Relaxed structures: R-3m TlSbTe2(0001) on Fm-3m BaF2(111)

2 cells of TlSbTe2(0001) on 2 of BaF2(111), with [11-20] along [10-1]; the film is strained by −2.2% and −2.2% in the plane and +3.0% along its normal. The learned potential PET-MAD placed the film on the substrate, for up to three pairs of terminations. DFT then relaxed up to 6 Å on each side of the interface, with the rest of the substrate held and the rest of the film rigid, and the same atoms of each slab alone.

The interface (12 Ba, 24 F, 6 Sb, 12 Te and 6 Tl atoms), relaxed in r2SCAN+rVV10:
60
Lattice="4.3524 0 0 0 7.5386 0 0 0 60.48" pbc="T T F"
F 2.177 3.768 7.806
F 0.001 7.537 7.806
Ba 2.173 1.251 8.632
Ba 4.349 5.02 8.632
F 4.352 2.509 9.539
F 2.175 6.278 9.539
F 2.177 1.258 11.276
F 0.001 5.028 11.276
Ba 4.348 2.512 12.185
Ba 2.172 6.282 12.185
F 0 0 13.087
F 2.176 3.769 13.087
F 0 2.513 14.863
F 2.176 6.282 14.863
Ba 0 0 15.752
Ba 2.176 3.769 15.752
F 2.176 1.256 16.64
F 0 5.026 16.64
F 0 0 18.417
F 2.176 3.769 18.417
Ba 2.176 1.256 19.306
Ba 0 5.026 19.306
F 0 2.513 20.194
F 2.176 6.282 20.194
F 2.176 1.256 21.971
F 0 5.026 21.971
Ba 4.351 2.504 22.866
Ba 2.175 6.287 22.868
F 2.175 3.77 23.766
F 4.351 7.532 23.796
F 4.349 2.489 25.509
F 2.173 6.293 25.52
Ba 2.172 3.777 26.384
Ba 4.348 7.513 26.462
F 4.348 5.001 27.191
F 2.172 1.267 27.274
Tl 4.341 2.532 29.245
Te 4.34 7.458 31.009
Te 2.165 3.876 31.113
Sb 2.164 1.244 32.665
Sb 4.338 5.01 33.008
Te 4.339 2.473 34.577
Te 2.163 6.328 34.639
Tl 2.162 3.767 36.856
Tl 4.338 7.536 36.856
Te 2.162 1.254 39.083
Te 4.338 5.023 39.083
Sb 4.338 2.51 40.85
Sb 2.162 6.28 40.85
Te 2.162 3.767 42.618
Te 4.338 7.536 42.618
Tl 2.162 1.254 44.845
Tl 4.338 5.023 44.845
Te 4.338 2.51 47.072
Te 2.162 6.28 47.072
Sb 4.337 0.054 48.701
Sb 2.165 3.787 49.036
Te 2.163 1.216 50.629
Te 4.34 5.053 50.69
Tl 4.342 2.49 52.624

The strained slab of R-3m TlSbTe2(0001) alone (6 Sb, 12 Te and 6 Tl atoms), relaxed in r2SCAN+rVV10:
24
Lattice="4.3524 0 0 0 7.5386 0 0 0 38.4" pbc="T T F"
Tl 4.33 2.494 7.496
Te 2.154 3.821 9.442
Te 4.33 7.467 9.389
Sb 2.155 1.235 11.032
Sb 4.33 4.983 11.348
Te 4.329 2.45 12.937
Te 2.154 6.301 12.968
Tl 2.156 3.747 15.224
Tl 4.332 7.516 15.224
Te 2.156 1.234 17.451
Te 4.332 5.003 17.451
Sb 4.332 2.49 19.218
Sb 2.156 6.259 19.218
Te 2.156 3.747 20.986
Te 4.332 7.516 20.986
Tl 2.156 1.234 23.213
Tl 4.332 5.003 23.213
Te 4.332 2.49 25.44
Te 2.156 6.259 25.44
Sb 4.331 0.034 27.069
Sb 2.159 3.767 27.404
Te 2.158 1.195 28.997
Te 4.335 5.032 29.058
Tl 4.336 2.47 30.992
